Relaxed structures: Cr4AgZnSe8

In Cr4AgZnSe8, every Zn atom was replaced by Cd or Hg. Each began in the structure of Cr4AgZnSe8, and the atoms and the lattice relaxed within its symmetry.

Cr4AgZnSe8 (F-43m), spin-polarized, relaxed in optPBE-vdW (VASP):
{"group": "F-43m", "cell": {"a": 10.701}, "sites": [["Ag", "4a", 0, 0, 0], ["Cr", "16e", 0.1261, 0.1261, 0.6261], ["Se", "16e", 0.1146, 0.1146, 0.3854], ["Se", "16e", 0.1387, 0.1387, 0.8613], ["Zn", "4c", 0.25, 0.25, 0.25]]}

Cr4AgZnSe8 (F-43m), spin-polarized, relaxed in LDA (VASP):
{"group": "F-43m", "cell": {"a": 10.344}, "sites": [["Ag", "4a", 0, 0, 0], ["Cr", "16e", 0.1259, 0.1259, 0.6259], ["Se", "16e", 0.1149, 0.1149, 0.3851], ["Se", "16e", 0.1382, 0.1382, 0.8618], ["Zn", "4c", 0.25, 0.25, 0.25]]}

Cr4AgZnSe8 (F-43m), spin-polarized, relaxed in HSE06 (our DFT code):
{"group": "F-43m", "cell": {"a": 10.628}, "sites": [["Ag", "4a", 0, 0, 0], ["Cr", "16e", 0.1258, 0.1258, 0.6258], ["Se", "16e", 0.1149, 0.1149, 0.3851], ["Se", "16e", 0.1387, 0.1387, 0.8613], ["Zn", "4c", 0.25, 0.25, 0.25]]}

Cr4AgCdSe8 (F-43m), spin-polarized, relaxed in r2SCAN (our DFT code):
{"group": "F-43m", "cell": {"a": 10.747}, "sites": [["Ag", "4a", 0, 0, 0], ["Cd", "4c", 0.25, 0.25, 0.25], ["Cr", "16e", 0.1265, 0.1265, 0.6265], ["Se", "16e", 0.1104, 0.1104, 0.3896], ["Se", "16e", 0.1385, 0.1385, 0.8615]]}

Cr4AgCdSe8 (F-43m), spin-polarized, relaxed in PBEsol (our DFT code):
{"group": "F-43m", "cell": {"a": 10.591}, "sites": [["Ag", "4a", 0, 0, 0], ["Cd", "4c", 0.25, 0.25, 0.25], ["Cr", "16e", 0.1269, 0.1269, 0.6269], ["Se", "16e", 0.1096, 0.1096, 0.3904], ["Se", "16e", 0.1385, 0.1385, 0.8615]]}

Cr4AgCdSe8 (F-43m), spin-polarized, relaxed in optPBE-vdW (VASP):
{"group": "F-43m", "cell": {"a": 10.837}, "sites": [["Ag", "4a", 0, 0, 0], ["Cd", "4c", 0.25, 0.25, 0.25], ["Cr", "16e", 0.1268, 0.1268, 0.6268], ["Se", "16e", 0.1096, 0.1096, 0.3904], ["Se", "16e", 0.139, 0.139, 0.861]]}

Cr4AgCdSe8 (F-43m), spin-polarized, relaxed in LDA (VASP):
{"group": "F-43m", "cell": {"a": 10.477}, "sites": [["Ag", "4a", 0, 0, 0], ["Cd", "4c", 0.25, 0.25, 0.25], ["Cr", "16e", 0.127, 0.127, 0.627], ["Se", "16e", 0.1095, 0.1095, 0.3905], ["Se", "16e", 0.1382, 0.1382, 0.8618]]}

Cr4AgCdSe8 (F-43m), spin-polarized, relaxed in HSE06 (our DFT code):
{"group": "F-43m", "cell": {"a": 10.76}, "sites": [["Ag", "4a", 0, 0, 0], ["Cd", "4c", 0.25, 0.25, 0.25], ["Cr", "16e", 0.1264, 0.1264, 0.6264], ["Se", "16e", 0.1101, 0.1101, 0.3899], ["Se", "16e", 0.1391, 0.1391, 0.8609]]}

Cr4AgHgSe8 (F-43m), spin-polarized, relaxed in PBEsol (our DFT code):
{"group": "F-43m", "cell": {"a": 10.6}, "sites": [["Ag", "4a", 0, 0, 0], ["Cr", "16e", 0.1273, 0.1273, 0.6273], ["Hg", "4c", 0.25, 0.25, 0.25], ["Se", "16e", 0.1087, 0.1087, 0.3913], ["Se", "16e", 0.1384, 0.1384, 0.8616]]}

Cr4AgHgSe8 (F-43m), spin-polarized, relaxed in optPBE-vdW (VASP):
{"group": "F-43m", "cell": {"a": 10.852}, "sites": [["Ag", "4a", 0, 0, 0], ["Cr", "16e", 0.1274, 0.1274, 0.6274], ["Hg", "4c", 0.25, 0.25, 0.25], ["Se", "16e", 0.1084, 0.1084, 0.3916], ["Se", "16e", 0.1389, 0.1389, 0.8611]]}

Cr4AgHgSe8 (F-43m), spin-polarized, relaxed in LDA (VASP):
{"group": "F-43m", "cell": {"a": 10.488}, "sites": [["Ag", "4a", 0, 0, 0], ["Cr", "16e", 0.1275, 0.1275, 0.6275], ["Hg", "4c", 0.25, 0.25, 0.25], ["Se", "16e", 0.1085, 0.1085, 0.3915], ["Se", "16e", 0.1381, 0.1381, 0.8619]]}

Cr4AgHgSe8 (F-43m), spin-polarized, relaxed in HSE06 (our DFT code):
{"group": "F-43m", "cell": {"a": 10.765}, "sites": [["Ag", "4a", 0, 0, 0], ["Cr", "16e", 0.1269, 0.1269, 0.6269], ["Hg", "4c", 0.25, 0.25, 0.25], ["Se", "16e", 0.1096, 0.1096, 0.3904], ["Se", "16e", 0.139, 0.139, 0.861]]}
